Relaxed structures: Cmcm CrB(010) on Fddd TiSi2(111)

8 cells of CrB(010) on 3 of TiSi2(111), with [001] along [01-1]; the film is strained by +2.5% and −2.2% in the plane and +0.2% along its normal. The learned potential PET-MAD placed the film on the substrate, for up to three pairs of terminations. DFT then relaxed up to 6 Å on each side of the interface, with the rest of the substrate held and the rest of the film rigid, and the same atoms of each slab alone.

The interface (48 B, 48 Cr, 48 Si and 24 Ti atoms), relaxed in r2SCAN+rVV10:
168
Lattice="-3.557 4.729 0 -10.7125 -4.729 0 0 0 38.4" pbc="T T F"
Si -11.875 -0.76 6.587
Si -7.118 -0.76 6.587
Si -2.362 -0.76 6.587
Si -10.578 -2.696 7.165
Si -9.378 2.034 7.165
Si -4.622 2.034 7.165
Ti -9.451 -0.42 7.51
Ti -4.694 -0.42 7.51
Ti -3.495 4.31 7.51
Ti -8.276 -3.191 8.31
Ti -7.077 1.538 8.31
Ti -2.32 1.538 8.31
Si -11.788 -0.974 8.922
Si -7.031 -0.974 8.922
Si -2.275 -0.974 8.922
Si -10.624 -3.79 9.652
Si -9.424 0.939 9.652
Si -4.668 0.939 9.652
Si -9.494 -1.561 9.924
Si -4.738 -1.561 9.924
Si -3.538 3.168 9.924
Si -11.896 0.415 10.898
Si -7.139 0.415 10.898
Si -2.382 0.415 10.898
Ti -11.838 -2.147 11.208
Ti -7.081 -2.147 11.208
Ti -5.882 2.582 11.208
Ti -9.471 -0.218 12.115
Ti -4.715 -0.218 12.115
Ti -3.515 4.511 12.115
Si -9.451 -2.74 12.439
Si -8.251 1.989 12.439
Si -3.495 1.989 12.439
Si -11.829 -0.826 13.368
Si -7.072 -0.826 13.368
Si -2.316 -0.826 13.368
Si -10.692 1.402 13.649
Si -5.935 1.402 13.649
Si -1.179 1.402 13.649
Si -9.513 -1.414 14.578
Si -4.756 -1.414 14.578
Si -3.557 3.315 14.578
Ti -9.492 -3.936 14.902
Ti -8.293 0.793 14.902
Ti -3.536 0.793 14.902
Ti -11.879 -2.001 15.813
Ti -7.128 -2.011 15.848
Ti -5.934 2.704 15.824
Si -10.658 0.203 16.145
Si -1.145 0.189 16.117
Si -5.89 0.177 16.158
Si -3.523 2.103 17.043
Si -9.437 -2.625 17.083
Si -8.324 2.101 17.094
Si -3.595 -0.413 17.339
Si -13.123 -0.368 17.36
Si -8.336 -0.402 17.418
Si -6.071 1.508 18.213
Si -1.225 1.503 18.2
Si -7.241 -3.179 18.318
Ti -10.71 -1.042 18.537
Ti -4.786 3.654 18.571
Ti -5.883 -1.005 18.675
Ti -3.501 0.998 19.437
Ti -9.649 -3.591 19.578
Ti -8.468 0.94 19.612
Si -2.433 3.233 19.783
Si -7.794 -1.522 20.308
Si -7.148 3.097 20.342
Si -5.671 0.753 20.54
Si -11.411 -0.161 20.641
Si -1.308 0.221 20.605
Cr -11.914 -2.485 21.885
Cr -5.663 -1.378 21.91
Cr -9.605 -0.793 21.916
Cr -5.178 2.775 21.912
Cr -13.627 -0.194 21.989
Cr -3.422 0.371 21.968
Cr -7.415 1.023 22.005
Cr -7.906 -3.115 22.067
B -9.895 -2.842 22.572
B -7.632 -1.062 22.593
B -1.397 0.111 22.649
B -5.418 0.684 22.638
B -9.43 1.293 22.55
B -3.182 2.47 22.573
B -7.192 3.066 22.59
B -11.637 -0.468 22.671
B -6.734 -2.243 23.587
B -10.753 -1.669 23.576
B -4.535 -0.503 23.587
B -8.541 0.113 23.568
B -12.564 0.711 23.619
B -2.296 1.305 23.562
B -6.292 1.898 23.589
B -4.062 3.644 23.584
Cr -11.009 -3.716 24.241
Cr -8.766 -1.948 24.243
Cr -12.769 -1.385 24.241
Cr -2.516 -0.778 24.239
Cr -6.532 -0.187 24.248
Cr -10.521 0.403 24.247
Cr -4.292 1.587 24.227
Cr -8.304 2.177 24.233
Cr -6.754 -2.252 25.848
Cr -10.768 -1.663 25.845
Cr -4.52 -0.48 25.848
Cr -8.534 0.11 25.845
Cr -2.288 1.294 25.842
Cr -6.302 1.884 25.847
Cr -4.067 3.656 25.845
Cr -12.546 0.702 25.851
B -10.995 -3.732 26.482
B -8.761 -1.958 26.482
B -12.773 -1.367 26.482
B -2.516 -0.776 26.482
B -6.528 -0.185 26.482
B -10.54 0.406 26.482
B -4.294 1.589 26.482
B -8.306 2.18 26.482
B -7.872 -3.14 27.494
B -11.884 -2.549 27.494
B -5.639 -1.367 27.494
B -9.651 -0.775 27.494
B -13.663 -0.184 27.494
B -3.405 0.407 27.494
B -7.417 0.998 27.494
B -5.184 2.771 27.494
Cr -9.878 -2.844 28.125
Cr -7.644 -1.071 28.125
Cr -11.656 -0.479 28.125
Cr -1.399 0.112 28.125
Cr -5.411 0.703 28.125
Cr -9.423 1.294 28.125
Cr -3.177 2.476 28.125
Cr -7.189 3.068 28.125
Cr -7.871 -3.141 29.72
Cr -11.883 -2.55 29.72
Cr -5.637 -1.368 29.72
Cr -9.649 -0.777 29.72
Cr -13.661 -0.186 29.72
Cr -3.404 0.406 29.72
Cr -7.416 0.997 29.72
Cr -5.182 2.77 29.72
B -9.878 -2.846 30.369
B -7.645 -1.073 30.369
B -11.657 -0.481 30.369
B -1.399 0.11 30.369
B -5.411 0.701 30.369
B -9.423 1.292 30.369
B -3.178 2.474 30.369
B -7.19 3.065 30.369
B -6.757 -2.255 31.451
B -10.769 -1.664 31.451
B -4.523 -0.481 31.451
B -8.535 0.11 31.451
B -12.547 0.701 31.451
B -2.29 1.292 31.451
B -6.302 1.883 31.451
B -4.068 3.656 31.451
Cr -10.996 -3.731 31.892
Cr -8.763 -1.958 31.892
Cr -12.775 -1.367 31.892
Cr -2.517 -0.775 31.892
Cr -6.529 -0.184 31.892
Cr -10.541 0.407 31.892
Cr -4.296 1.589 31.892
Cr -8.308 2.18 31.892

The strained slab of Cmcm CrB(010) alone (48 B and 48 Cr atoms), relaxed in r2SCAN+rVV10:
96
Lattice="-3.557 4.729 0 -10.7125 -4.729 0 0 0 23.04" pbc="T T F"
Cr -7.892 -3.143 6.615
Cr -11.904 -2.552 6.615
Cr -5.659 -1.37 6.615
Cr -9.671 -0.779 6.615
Cr -13.683 -0.188 6.615
Cr -3.425 0.403 6.615
Cr -7.437 0.995 6.615
Cr -5.204 2.768 6.615
B -9.898 -2.848 7.052
B -7.665 -1.075 7.052
B -11.677 -0.483 7.052
B -1.419 0.108 7.052
B -5.431 0.699 7.052
B -9.443 1.29 7.052
B -3.198 2.472 7.052
B -7.21 3.063 7.052
B -6.775 -2.257 8.11
B -10.787 -1.666 8.11
B -4.542 -0.483 8.11
B -8.554 0.108 8.11
B -12.566 0.699 8.11
B -2.308 1.29 8.11
B -6.32 1.881 8.11
B -4.087 3.655 8.11
Cr -11.015 -3.735 8.781
Cr -8.781 -1.961 8.781
Cr -12.793 -1.37 8.781
Cr -2.536 -0.779 8.781
Cr -6.548 -0.188 8.781
Cr -10.56 0.403 8.781
Cr -4.314 1.585 8.781
Cr -8.326 2.177 8.781
Cr -6.776 -2.257 10.38
Cr -10.787 -1.666 10.38
Cr -4.542 -0.483 10.38
Cr -8.554 0.108 10.38
Cr -12.566 0.699 10.38
Cr -2.308 1.29 10.38
Cr -6.321 1.881 10.38
Cr -4.087 3.655 10.38
B -11.015 -3.735 11.015
B -8.781 -1.961 11.015
B -12.793 -1.37 11.015
B -2.536 -0.779 11.015
B -6.548 -0.188 11.015
B -10.56 0.403 11.015
B -4.314 1.585 11.015
B -8.326 2.177 11.015
B -7.893 -3.143 12.028
B -11.905 -2.552 12.028
B -5.659 -1.37 12.028
B -9.671 -0.779 12.028
B -13.683 -0.187 12.028
B -3.425 0.404 12.028
B -7.438 0.995 12.028
B -5.204 2.768 12.028
Cr -9.898 -2.847 12.659
Cr -7.664 -1.074 12.659
Cr -11.677 -0.482 12.659
Cr -1.419 0.109 12.659
Cr -5.431 0.7 12.659
Cr -9.443 1.291 12.659
Cr -3.197 2.473 12.659
Cr -7.21 3.064 12.659
Cr -7.891 -3.144 14.253
Cr -11.903 -2.553 14.253
Cr -5.657 -1.371 14.253
Cr -9.669 -0.78 14.253
Cr -13.681 -0.189 14.253
Cr -3.424 0.403 14.253
Cr -7.436 0.994 14.253
Cr -5.203 2.767 14.253
B -9.899 -2.849 14.902
B -7.665 -1.076 14.902
B -11.677 -0.485 14.902
B -1.419 0.107 14.902
B -5.431 0.698 14.902
B -9.444 1.289 14.902
B -3.198 2.471 14.902
B -7.21 3.062 14.902
B -6.777 -2.258 15.984
B -10.789 -1.667 15.984
B -4.543 -0.484 15.984
B -8.556 0.107 15.984
B -12.567 0.698 15.984
B -2.31 1.289 15.984
B -6.322 1.88 15.984
B -4.088 3.653 15.984
Cr -11.017 -3.734 16.426
Cr -8.783 -1.961 16.426
Cr -12.795 -1.37 16.426
Cr -2.538 -0.778 16.426
Cr -6.55 -0.187 16.426
Cr -10.562 0.404 16.426
Cr -4.316 1.586 16.426
Cr -8.328 2.177 16.426

The interface (48 B, 48 Cr, 48 Si and 24 Ti atoms), relaxed in r2SCAN+rVV10:
168
Lattice="-3.557 4.729 0 -10.7125 -4.729 0 0 0 40.32" pbc="T T F"
Si -11.875 -0.76 7.45
Si -7.118 -0.76 7.45
Si -2.362 -0.76 7.45
Si -10.578 -2.696 8.028
Si -9.378 2.034 8.028
Si -4.622 2.034 8.028
Ti -9.451 -0.42 8.373
Ti -4.694 -0.42 8.373
Ti -3.495 4.31 8.373
Ti -8.276 -3.191 9.173
Ti -7.077 1.538 9.173
Ti -2.32 1.538 9.173
Si -11.788 -0.974 9.784
Si -7.031 -0.974 9.784
Si -2.275 -0.974 9.784
Si -10.624 -3.79 10.515
Si -9.424 0.939 10.515
Si -4.668 0.939 10.515
Si -9.494 -1.561 10.787
Si -4.738 -1.561 10.787
Si -3.538 3.168 10.787
Si -11.896 0.415 11.761
Si -7.139 0.415 11.761
Si -2.382 0.415 11.761
Ti -11.838 -2.147 12.071
Ti -7.081 -2.147 12.071
Ti -5.882 2.582 12.071
Ti -9.471 -0.218 12.977
Ti -4.715 -0.218 12.977
Ti -3.515 4.511 12.977
Si -9.451 -2.74 13.302
Si -8.251 1.989 13.302
Si -3.495 1.989 13.302
Si -11.829 -0.826 14.231
Si -7.072 -0.826 14.231
Si -2.316 -0.826 14.231
Si -10.692 1.402 14.511
Si -5.935 1.402 14.511
Si -1.179 1.402 14.511
Si -9.513 -1.414 15.441
Si -4.756 -1.414 15.441
Si -3.557 3.315 15.441
Ti -9.492 -3.936 15.765
Ti -8.293 0.793 15.765
Ti -3.536 0.793 15.765
Ti -11.884 -2.001 16.703
Ti -7.154 -2.01 16.693
Ti -5.917 2.73 16.673
Si -10.642 0.168 16.942
Si -5.901 0.164 16.921
Si -1.128 0.202 16.992
Si -3.476 2.11 17.906
Si -8.296 2.165 17.931
Si -9.53 -2.556 17.992
Si -3.608 -0.369 18.187
Si -8.364 -0.35 18.219
Si -13.108 -0.355 18.278
Si -10.794 1.509 18.913
Si -5.948 1.476 18.909
Si -1.203 1.592 19.116
Ti -4.775 3.686 19.363
Ti -5.993 -1.025 19.643
Ti -10.702 -0.935 19.648
Ti -8.187 1.017 20.337
Ti -3.63 0.917 20.354
Ti -9.555 -3.78 20.573
Si -2.464 3.13 20.735
Si -3.772 -1.451 20.911
Si -8.404 -1.334 20.945
Si -5.871 1.122 21.171
Si -10.409 1.42 21.158
Si -1.369 0.44 21.268
B -4.979 -0.274 22.397
B -9.101 0.26 22.393
B -2.704 1.603 22.389
B -11.293 -1.469 22.616
B -6.816 2.136 22.591
B -7.335 -2.062 22.696
B -4.518 3.855 22.748
B -9.506 -3.825 22.81
Cr -2.998 -0.516 23.038
Cr -7.061 0 22.995
Cr -8.861 2.377 22.99
Cr -9.334 -1.78 23.118
Cr -13.232 -1.123 23.131
Cr -4.743 1.798 23.088
Cr -11.444 -3.497 23.241
Cr -11.097 0.571 23.155
Cr -5.029 -0.265 24.684
Cr -9.043 0.325 24.692
Cr -2.783 1.518 24.718
Cr -6.805 2.097 24.713
Cr -7.263 -2.032 24.76
Cr -11.277 -1.442 24.807
Cr -4.564 3.876 24.806
Cr -9.491 -3.814 24.857
B -3.024 -0.565 25.347
B -7.03 0.032 25.331
B -8.812 2.397 25.33
B -11.498 -3.518 25.433
B -9.262 -1.739 25.388
B -13.279 -1.15 25.404
B -11.035 0.631 25.399
B -4.806 1.801 25.358
B -3.918 0.613 26.346
B -7.919 1.216 26.342
B -8.362 -2.908 26.414
B -12.399 -2.336 26.401
B -6.136 -1.146 26.354
B -10.138 -0.547 26.387
B -14.172 0.022 26.434
B -5.701 2.979 26.376
Cr -10.387 -2.608 27.046
Cr -4.143 -1.442 26.999
Cr -8.143 -0.834 27.011
Cr -12.145 -0.272 27.044
Cr -1.929 0.331 27.023
Cr -5.915 0.909 26.999
Cr -9.906 1.511 27.012
Cr -3.686 2.664 27.023
Cr -8.375 -2.923 28.636
Cr -12.387 -2.332 28.636
Cr -6.142 -1.15 28.636
Cr -10.154 -0.558 28.636
Cr -14.166 0.033 28.636
Cr -3.908 0.624 28.636
Cr -7.92 1.215 28.636
Cr -5.687 2.988 28.636
B -10.382 -2.627 29.26
B -4.137 -1.445 29.26
B -8.149 -0.854 29.26
B -12.161 -0.263 29.26
B -1.903 0.328 29.26
B -5.915 0.919 29.26
B -9.927 1.51 29.26
B -3.682 2.693 29.26
B -9.493 -3.81 30.314
B -7.26 -2.037 30.314
B -11.272 -1.446 30.314
B -5.026 -0.263 30.314
B -9.038 0.328 30.314
B -2.793 1.51 30.314
B -6.805 2.101 30.314
B -4.571 3.875 30.314
Cr -11.499 -3.515 30.874
Cr -9.265 -1.742 30.874
Cr -13.277 -1.151 30.874
Cr -3.02 -0.56 30.874
Cr -7.032 0.031 30.874
Cr -11.044 0.623 30.874
Cr -4.798 1.805 30.874
Cr -8.81 2.396 30.874
Cr -9.491 -3.807 32.594
Cr -7.257 -2.034 32.594
Cr -11.269 -1.443 32.594
Cr -5.024 -0.261 32.594
Cr -9.036 0.331 32.594
Cr -2.79 1.513 32.594
Cr -6.802 2.104 32.594
Cr -4.569 3.877 32.594
B -11.497 -3.513 32.95
B -9.264 -1.74 32.95
B -13.276 -1.149 32.95
B -3.018 -0.557 32.95
B -7.03 0.034 32.95
B -11.042 0.625 32.95
B -4.797 1.807 32.95
B -8.809 2.398 32.95

The strained slab of Cmcm CrB(010) alone (48 B and 48 Cr atoms), relaxed in r2SCAN+rVV10:
96
Lattice="-3.557 4.729 0 -10.7125 -4.729 0 0 0 24" pbc="T T F"
B -9.496 -3.803 6.82
B -7.263 -2.029 6.82
B -11.275 -1.438 6.82
B -5.029 -0.256 6.82
B -9.041 0.335 6.82
B -2.796 1.518 6.82
B -6.808 2.109 6.82
B -4.574 3.882 6.82
Cr -11.502 -3.507 7.256
Cr -9.269 -1.733 7.256
Cr -13.28 -1.142 7.256
Cr -3.023 -0.551 7.256
Cr -7.035 0.04 7.256
Cr -11.047 0.631 7.256
Cr -4.802 1.813 7.256
Cr -8.814 2.405 7.256
Cr -9.496 -3.803 8.928
Cr -7.263 -2.029 8.928
Cr -11.275 -1.438 8.928
Cr -5.029 -0.256 8.928
Cr -9.041 0.335 8.928
Cr -2.796 1.517 8.928
Cr -6.808 2.108 8.928
Cr -4.574 3.882 8.928
B -11.502 -3.507 9.537
B -9.269 -1.734 9.537
B -13.281 -1.143 9.537
B -3.023 -0.551 9.537
B -7.035 0.04 9.537
B -11.047 0.631 9.537
B -4.802 1.813 9.537
B -8.814 2.404 9.537
B -8.38 -2.916 10.556
B -12.392 -2.325 10.556
B -6.146 -1.143 10.556
B -10.158 -0.551 10.556
B -14.17 0.04 10.556
B -3.913 0.631 10.556
B -7.925 1.222 10.556
B -5.691 2.995 10.556
Cr -10.386 -2.621 11.188
Cr -4.14 -1.438 11.188
Cr -8.152 -0.847 11.188
Cr -12.164 -0.256 11.188
Cr -1.907 0.335 11.188
Cr -5.919 0.926 11.188
Cr -9.931 1.517 11.188
Cr -3.685 2.7 11.188
Cr -8.379 -2.916 12.805
Cr -12.391 -2.325 12.805
Cr -6.146 -1.143 12.805
Cr -10.158 -0.551 12.805
Cr -14.17 0.04 12.805
Cr -3.912 0.631 12.805
Cr -7.924 1.222 12.805
Cr -5.691 2.995 12.805
B -10.386 -2.62 13.428
B -4.141 -1.438 13.428
B -8.153 -0.847 13.428
B -12.165 -0.256 13.428
B -1.907 0.335 13.428
B -5.919 0.926 13.428
B -9.931 1.517 13.428
B -3.686 2.7 13.428
B -9.497 -3.803 14.482
B -7.264 -2.03 14.482
B -11.276 -1.438 14.482
B -5.03 -0.256 14.482
B -9.042 0.335 14.482
B -2.797 1.517 14.482
B -6.809 2.108 14.482
B -4.575 3.882 14.482
Cr -11.503 -3.508 15.042
Cr -9.269 -1.735 15.042
Cr -13.281 -1.144 15.042
Cr -3.024 -0.553 15.042
Cr -7.036 0.038 15.042
Cr -11.048 0.63 15.042
Cr -4.802 1.812 15.042
Cr -8.814 2.403 15.042
Cr -9.495 -3.8 16.763
Cr -7.261 -2.027 16.763
Cr -11.273 -1.436 16.763
Cr -5.028 -0.253 16.763
Cr -9.04 0.338 16.763
Cr -2.794 1.52 16.763
Cr -6.806 2.111 16.763
Cr -4.573 3.884 16.763
B -11.501 -3.506 17.119
B -9.268 -1.733 17.119
B -13.28 -1.142 17.119
B -3.022 -0.55 17.119
B -7.034 0.041 17.119
B -11.046 0.632 17.119
B -4.801 1.814 17.119
B -8.813 2.405 17.119
